Relaxed surfaces of Sc8ZrN6 (R-3)

Miller indices refer to the conventional cell with roughly a = 5.6 Å, c = 23.8 Å. A slab's termination, or an adsorbate's site, needn't be the most stable one. Unless it was free, the lattice is the bulk crystal's, which may come from another functional.

A (2-1-16) slab (30 N, 40 Sc and 5 Zr atoms), relaxed in r2SCAN:
75
Lattice="9.6565 0 0 3.2188 9.6904 0 0 0 24.3167" pbc="T T F"
Sc 4.825 8.344 7.547
Sc 8.051 8.346 7.548
N 3.218 0.025 7.636
N 6.434 0.044 7.601
N 9.661 0.042 7.603
N 3.219 3.285 7.618
N 6.441 3.276 7.628
N 9.653 3.277 7.628
Sc 11.266 8.331 7.571
Sc 1.6 1.685 7.727
Sc 4.837 1.686 7.727
Sc 1.601 4.691 7.671
Sc 4.837 4.692 7.672
Sc 8.047 4.717 7.7
Zr 8.047 1.684 7.757
Sc 3.221 0.136 9.838
N 4.829 4.902 9.85
N 11.265 4.903 9.85
Sc 6.425 0.137 9.854
Sc 9.667 0.138 9.854
N 1.609 1.646 9.893
N 4.829 1.646 9.894
N 8.047 1.663 9.885
Zr 3.219 3.259 9.911
Sc 6.432 3.268 9.915
Sc 9.662 3.269 9.914
N 8.047 4.906 9.853
Sc 3.22 6.372 9.938
Sc 6.426 6.36 9.924
Sc 9.668 6.362 9.923
Sc 1.596 1.774 12.093
Sc 4.84 1.773 12.095
Sc 8.049 1.765 12.07
N 3.219 6.511 12.108
N 6.434 6.511 12.117
N 9.659 6.514 12.116
N 3.219 3.247 12.208
N 6.435 3.244 12.201
N 9.66 3.247 12.199
Sc 4.828 4.879 12.159
Zr 8.047 4.879 12.158
Sc 11.266 4.879 12.158
Sc 4.842 7.984 12.224
Sc 8.045 7.993 12.246
Sc 11.254 7.985 12.221
Sc 3.218 3.387 14.379
Sc 6.427 3.396 14.394
Sc 9.669 3.398 14.393
Zr 3.219 6.499 14.405
Sc 6.432 6.489 14.403
Sc 9.662 6.491 14.402
N 4.829 8.113 14.424
N 8.047 8.095 14.431
N 11.265 8.112 14.423
N 4.829 4.855 14.467
N 8.047 4.852 14.464
N 11.265 4.856 14.467
Sc 3.217 9.622 14.478
Sc 6.427 9.62 14.463
Sc 9.669 9.621 14.463
Sc 8.047 5.041 16.617
Sc 4.837 5.067 16.645
Sc 11.257 5.066 16.645
Sc 4.837 8.074 16.589
Zr 8.047 8.075 16.559
Sc 11.257 8.073 16.59
N 3.215 0.026 16.714
N 6.442 0.024 16.716
N 9.657 0.043 16.681
Sc 4.829 1.427 16.746
N 3.218 6.474 16.698
N 6.441 6.482 16.689
N 9.654 6.482 16.688
Sc 1.613 1.414 16.77
Sc 8.043 1.412 16.769

A (2-1-16) slab with N4Sc8Zr beyond the crystal's formula (28 N, 40 Sc and 5 Zr atoms), relaxed in r2SCAN:
73
Lattice="9.6565 0 0 3.2188 9.6904 0 0 0 24.3167" pbc="T T F"
N 3.221 0.025 7.609
N 6.427 0.044 7.606
N 9.666 0.048 7.605
N 6.442 3.28 7.619
N 9.652 3.281 7.619
Sc 4.83 8.33 7.55
Sc 8.046 8.321 7.564
Sc 11.267 8.334 7.565
Sc 1.529 1.629 7.708
Sc 4.909 1.624 7.706
Sc 8.047 4.715 7.704
Sc 4.928 4.772 7.689
Sc 11.166 4.774 7.689
Zr 8.047 1.682 7.764
Sc 3.22 0.155 9.819
N 4.843 4.911 9.844
N 11.251 4.912 9.845
Sc 6.43 0.131 9.869
Sc 9.663 0.128 9.868
N 1.602 1.639 9.892
N 4.835 1.641 9.893
N 8.048 1.656 9.892
Zr 3.218 3.263 9.91
Sc 6.427 3.263 9.909
Sc 9.668 3.264 9.908
N 8.047 4.91 9.862
Sc 3.219 6.369 9.932
Sc 6.43 6.371 9.944
Sc 9.664 6.371 9.944
Sc 1.599 1.774 12.08
Sc 4.835 1.777 12.079
Sc 8.051 1.757 12.065
N 3.22 6.503 12.121
N 6.436 6.515 12.126
N 9.657 6.515 12.125
N 6.438 3.243 12.191
N 9.658 3.243 12.191
N 3.218 3.255 12.196
Sc 1.62 4.878 12.158
Sc 4.818 4.88 12.158
Zr 8.047 4.879 12.158
Sc 4.839 7.984 12.237
Sc 11.259 7.981 12.238
Sc 8.044 8.001 12.252
Sc 3.218 3.389 14.385
Sc 6.43 3.387 14.373
Sc 9.664 3.388 14.373
Zr 3.219 6.495 14.407
Sc 6.426 6.494 14.409
Sc 9.667 6.495 14.408
N 4.835 8.119 14.424
N 8.046 8.103 14.425
N 11.259 8.117 14.424
Sc 6.431 9.631 14.449
Sc 9.664 9.627 14.448
N 4.843 4.846 14.472
N 8.047 4.848 14.455
N 11.251 4.847 14.472
Sc 3.217 9.604 14.497
Sc 4.928 4.984 16.628
Sc 8.048 5.043 16.613
Sc 11.166 4.986 16.628
Sc 4.908 8.13 16.609
Zr 8.047 8.076 16.553
Sc 11.185 8.134 16.61
N 3.21 0.02 16.712
N 6.448 0.024 16.711
N 9.654 0.043 16.708
N 6.442 6.477 16.697
N 9.652 6.478 16.698
Sc 1.607 1.428 16.766
Sc 4.827 1.424 16.752
Sc 8.049 1.437 16.753

A (2-1-16) slab with Sc8Zr beyond the crystal's formula (24 N, 40 Sc and 5 Zr atoms), relaxed in r2SCAN:
69
Lattice="9.6565 0 0 3.2188 9.6904 0 0 0 24.3167" pbc="T T F"
Sc 4.819 8.312 7.527
Sc 8.057 8.304 7.533
N 0.019 0.041 7.577
N 3.22 0.022 7.627
N 6.417 0.037 7.575
Sc 11.266 8.322 7.575
Sc 1.596 1.569 7.71
Sc 4.841 1.565 7.708
Zr 8.046 1.581 7.721
Sc 4.833 4.922 7.751
Sc 8.046 4.889 7.75
Sc 11.263 4.927 7.75
Sc 3.219 0.126 9.834
Sc 6.448 0.141 9.838
Sc 9.645 0.142 9.839
N 8.047 4.922 9.848
N 1.615 1.627 9.893
N 4.822 1.625 9.894
N 8.048 1.668 9.903
Zr 3.219 3.277 9.858
Sc 6.438 3.259 9.913
Sc 9.656 3.262 9.913
N 4.852 4.922 9.853
N 11.242 4.926 9.852
Sc 3.222 6.4 9.947
Sc 6.427 6.392 9.959
Sc 9.664 6.397 9.958
Sc 1.605 1.772 12.063
Sc 4.831 1.772 12.064
Sc 8.048 1.751 12.052
N 3.22 6.504 12.149
N 6.434 3.248 12.162
N 3.218 3.254 12.168
N 9.661 3.252 12.16
Sc 4.818 4.878 12.16
Zr 8.047 4.879 12.158
Sc 11.276 4.88 12.157
N 6.433 6.506 12.157
N 9.66 6.51 12.155
Sc 4.833 7.986 12.254
Sc 8.046 8.007 12.265
Sc 11.263 7.986 12.252
Sc 3.216 3.358 14.369
Sc 6.43 3.361 14.359
Sc 9.667 3.366 14.358
Sc 6.438 6.496 14.404
Sc 9.657 6.499 14.404
N 4.823 8.131 14.423
N 8.047 8.09 14.414
N 11.272 8.133 14.423
N 4.853 4.832 14.465
N 8.047 4.836 14.469
N 11.242 4.836 14.464
Zr 3.219 6.482 14.459
Sc 3.218 9.633 14.483
Sc 6.449 9.616 14.478
Sc 9.646 9.617 14.479
Sc 4.831 4.831 16.567
Sc 11.261 4.836 16.566
Sc 8.048 4.869 16.566
Sc 4.842 8.189 16.607
Zr 8.048 8.177 16.596
Sc 11.253 8.193 16.609
N 3.2 0.027 16.74
N 6.458 0.031 16.741
N 9.655 0.046 16.689
Sc 4.828 1.436 16.742
Sc 1.619 1.446 16.79
Sc 8.037 1.454 16.784

A (2-1-16) slab with N2Sc8Zr beyond the crystal's formula (26 N, 40 Sc and 5 Zr atoms), relaxed in r2SCAN:
71
Lattice="9.6565 0 0 3.2188 9.6904 0 0 0 24.3167" pbc="T T F"
Sc 4.831 8.345 7.536
N 3.24 0.029 7.611
N 6.435 0.032 7.592
N 9.656 0.063 7.601
N 9.664 3.281 7.634
Sc 8.058 8.296 7.565
Sc 11.266 8.314 7.574
Sc 1.529 1.637 7.718
Sc 4.847 1.556 7.689
Zr 8.096 1.63 7.738
Sc 8.12 4.765 7.705
Sc 11.185 4.784 7.71
Sc 4.834 4.905 7.728
Sc 3.215 0.141 9.821
N 4.847 4.918 9.839
Sc 6.43 0.148 9.854
Sc 9.661 0.128 9.864
N 1.604 1.641 9.895
N 4.827 1.627 9.893
N 8.048 1.654 9.899
Zr 3.23 3.267 9.873
Sc 6.429 3.258 9.932
Sc 9.656 3.262 9.909
N 8.06 4.91 9.852
N 11.238 4.919 9.862
Sc 3.212 6.379 9.938
Sc 6.439 6.373 9.932
Sc 9.665 6.385 9.967
Sc 1.599 1.777 12.072
Sc 4.827 1.773 12.07
Sc 8.055 1.752 12.063
N 3.219 6.503 12.133
N 6.434 6.514 12.129
N 9.661 6.512 12.145
N 6.433 3.246 12.171
N 9.66 3.244 12.187
N 3.218 3.256 12.184
Sc 1.62 4.876 12.158
Sc 4.818 4.882 12.159
Zr 8.047 4.879 12.158
Sc 4.839 7.981 12.245
Sc 11.267 7.985 12.247
Sc 8.04 8.006 12.254
Sc 6.429 3.373 14.35
Sc 3.226 3.379 14.379
Sc 9.656 3.386 14.385
Zr 3.208 6.491 14.443
Sc 6.438 6.496 14.408
Sc 9.665 6.5 14.385
N 4.834 8.117 14.421
N 8.046 8.104 14.418
N 11.267 8.131 14.424
N 4.856 4.839 14.455
N 8.035 4.849 14.464
N 11.247 4.84 14.478
Sc 3.223 9.617 14.496
Sc 6.433 9.63 14.452
Sc 9.664 9.61 14.462
Sc 11.26 4.854 16.588
Sc 4.91 4.974 16.606
Sc 7.974 4.993 16.611
Sc 4.909 8.122 16.598
Zr 7.998 8.128 16.579
Sc 11.247 8.202 16.628
N 3.219 0.004 16.716
N 6.44 0.036 16.725
N 9.636 0.038 16.706
Sc 4.828 1.444 16.743
N 6.43 6.477 16.683
Sc 1.607 1.413 16.78
Sc 8.036 1.462 16.752
